Relaxed crystal structures

LiAlS2 (P-4m2), relaxed in r2SCAN+rVV10:
{"group": "P-4m2", "cell": {"a": 3.682, "c": 5.699}, "sites": [["Al", "1a", 0, 0, 0], ["Li", "1c", 0.5, 0.5, 0.5], ["S", "2g", 0, 0.5, 0.2327]]}

KPt2B (P4/mmm), relaxed in r2SCAN+rVV10:
{"group": "P4/mmm", "cell": {"a": 4.032, "c": 5.329}, "sites": [["K", "1a", 0, 0, 0], ["Pt", "2e", 0, 0.5, 0.5], ["B", "1d", 0.5, 0.5, 0.5]]}

Al2SiSe (P-4m2), relaxed in r2SCAN+rVV10:
{"group": "P-4m2", "cell": {"a": 4.093, "c": 5.565}, "sites": [["Si", "1a", 0, 0, 0], ["Se", "1c", 0.5, 0.5, 0.5], ["Al", "2g", 0, 0.5, 0.2262]]}

NaAlS2 (P-4m2), relaxed in r2SCAN+rVV10:
{"group": "P-4m2", "cell": {"a": 3.712, "c": 6.537}, "sites": [["Al", "1a", 0, 0, 0], ["Na", "1c", 0.5, 0.5, 0.5], ["S", "2g", 0, 0.5, 0.201]]}

NaFeS2 (P-4m2), relaxed in r2SCAN+rVV10:
{"group": "P-4m2", "cell": {"a": 3.762, "c": 6.364}, "sites": [["Fe", "1a", 0, 0, 0], ["Na", "1c", 0.5, 0.5, 0.5], ["S", "2g", 0, 0.5, 0.1951]]}

LiGaS2 (P-4m2), relaxed in r2SCAN+rVV10:
{"group": "P-4m2", "cell": {"a": 3.692, "c": 5.714}, "sites": [["Ga", "1a", 0, 0, 0], ["Li", "1c", 0.5, 0.5, 0.5], ["S", "2g", 0, 0.5, 0.2369]]}
